Relaxed point defects in TaFeCo (Imma)

Each is one defect in a periodic cell, named by the atoms that it adds and removes. Nearby atoms may have rearranged, and its site needn't be the most stable one. Unless it was free, the lattice is the bulk crystal's, which may come from another functional.

One Ta vacancy (Co16Fe16Ta15, net moment 56.6 μB), relaxed in r2SCAN:
47
Lattice="0 9.5075 0 -4.941 -4.7537 6.6738 4.941 4.7537 6.6738" pbc="T T T"
Ta -0.019 5.936 0.793
Fe 0.032 1.162 0.877
Co 1.216 8.304 1.654
Fe -0.007 2.356 3.292
Fe 0.004 4.756 3.322
Fe -0.008 7.123 3.316
Fe -0.001 9.487 3.306
Ta -2.495 3.585 4.102
Ta -2.505 -1.173 4.187
Ta 2.473 3.572 4.164
Ta 2.489 8.266 4.209
Co -1.244 1.18 4.977
Co -1.224 5.947 4.984
Co 1.239 10.697 4.997
Co 3.703 10.696 5.013
Co 1.28 5.804 5.077
Co 3.678 5.812 5.069
Ta -0.072 3.524 5.78
Ta 0.032 8.302 5.8
Fe -2.485 2.379 6.65
Fe 2.47 2.506 6.596
Fe -2.487 -2.393 6.662
Fe -2.476 -0.006 6.659
Fe -2.483 4.749 6.659
Fe 2.482 6.987 6.721
Fe 2.475 9.499 6.655
Ta 0.037 1.194 7.502
Ta -0.062 5.955 7.545
Co 1.27 3.691 8.243
Co 3.681 3.693 8.23
Co -3.72 -1.209 8.319
Co -1.245 -1.195 8.332
Co -1.224 3.546 8.327
Co 1.24 8.309 8.318
Co 3.699 8.306 8.312
Ta -2.464 1.196 9.136
Ta 2.541 5.89 9.1
Ta 2.48 10.785 9.097
Ta -2.553 5.895 9.153
Fe -0.005 0.01 9.991
Fe -0.002 2.375 9.991
Fe 0.001 4.732 10.005
Fe -0.007 7.127 10.005
Co 1.222 1.192 11.656
Co 1.221 5.945 11.671
Ta 0.03 8.404 12.528
Ta -0.033 3.412 12.555

One Fe vacancy (Co16Fe15Ta16, net moment 51.7 μB), relaxed in r2SCAN:
47
Lattice="0 9.5075 0 -4.941 -4.7537 6.6738 4.941 4.7537 6.6738" pbc="T T T"
Ta 0 1.136 0.864
Ta 0 6.022 0.886
Co -1.23 3.559 1.679
Co 1.23 3.559 1.679
Co -1.199 -1.064 1.757
Co 1.199 8.443 1.757
Fe 0 2.251 3.274
Fe 0 4.754 3.337
Fe 0 7.256 3.399
Ta -2.527 -1.214 4.206
Ta -2.438 3.563 4.206
Ta 2.438 3.563 4.206
Ta 2.527 8.293 4.206
Co -1.199 1.064 4.917
Co 1.199 10.572 4.917
Co -3.707 -3.56 5.012
Co -3.689 1.199 5.005
Co -1.23 5.948 4.995
Co 1.23 5.948 4.995
Co 3.707 5.947 5.012
Co 3.689 10.707 5.005
Ta 0 3.485 5.788
Ta 0 8.371 5.81
Fe -2.47 -2.377 6.674
Fe -2.465 0.014 6.669
Fe -2.47 2.377 6.674
Fe 2.47 2.377 6.674
Fe -2.476 4.74 6.678
Fe 2.476 4.74 6.678
Fe 2.47 7.131 6.674
Fe 2.465 9.521 6.669
Ta 0 5.903 7.443
Ta 0 1.198 7.537
Co -1.252 3.554 8.343
Co 1.252 3.554 8.343
Co -1.234 8.314 8.335
Co 1.234 8.314 8.335
Ta -2.503 1.19 9.142
Ta -2.414 5.968 9.142
Ta 2.414 5.968 9.142
Ta 2.503 10.698 9.142
Fe 0 0 10.011
Fe 0 2.385 10.021
Fe 0 4.754 10.011
Fe 0 7.122 10.001
Ta 0 8.31 12.484
Ta 0 3.605 12.579

One Co vacancy (Co15Fe16Ta16, net moment 50.6 μB), relaxed in r2SCAN:
47
Lattice="0 9.5075 0 -4.941 -4.7537 6.6738 4.941 4.7537 6.6738" pbc="T T T"
Ta -0.07 5.942 0.821
Ta -0.016 1.188 0.873
Co -1.235 -1.188 1.668
Co -1.235 3.565 1.668
Co 1.239 3.558 1.675
Co 1.239 8.327 1.675
Fe 0.004 4.746 3.33
Fe 0.004 7.139 3.33
Fe 0.092 2.372 3.413
Fe 0.092 9.512 3.413
Ta -2.479 -1.181 4.173
Ta -2.479 3.558 4.173
Ta 2.486 3.601 4.196
Ta 2.486 8.283 4.196
Co 3.604 10.696 4.94
Co -3.706 -3.565 5.005
Co -3.706 1.188 5.005
Co -1.226 5.942 4.998
Co 1.235 5.942 5.005
Co 3.697 5.942 5.012
Co -1.133 1.188 5.071
Ta -0.016 3.601 5.814
Ta -0.016 8.283 5.814
Fe 2.378 2.372 6.597
Fe 2.378 9.512 6.597
Fe -2.47 0.001 6.676
Fe -2.47 2.376 6.676
Fe 2.467 4.746 6.68
Fe -2.464 4.754 6.672
Fe -2.464 7.13 6.672
Fe 2.467 7.139 6.68
Ta -0.015 1.188 7.559
Ta 0.044 5.942 7.567
Co -1.235 -1.188 8.342
Co -1.235 3.565 8.342
Co 1.232 3.558 8.336
Co 1.232 8.327 8.336
Ta -2.514 1.188 9.118
Ta -2.455 5.942 9.126
Ta 2.486 10.696 9.138
Ta 2.54 5.942 9.19
Fe -0.007 0 10.013
Fe -0.007 2.377 10.013
Fe 0 4.755 10.009
Fe 0 7.129 10.009
Ta 0.008 3.573 12.511
Ta 0.008 8.311 12.511
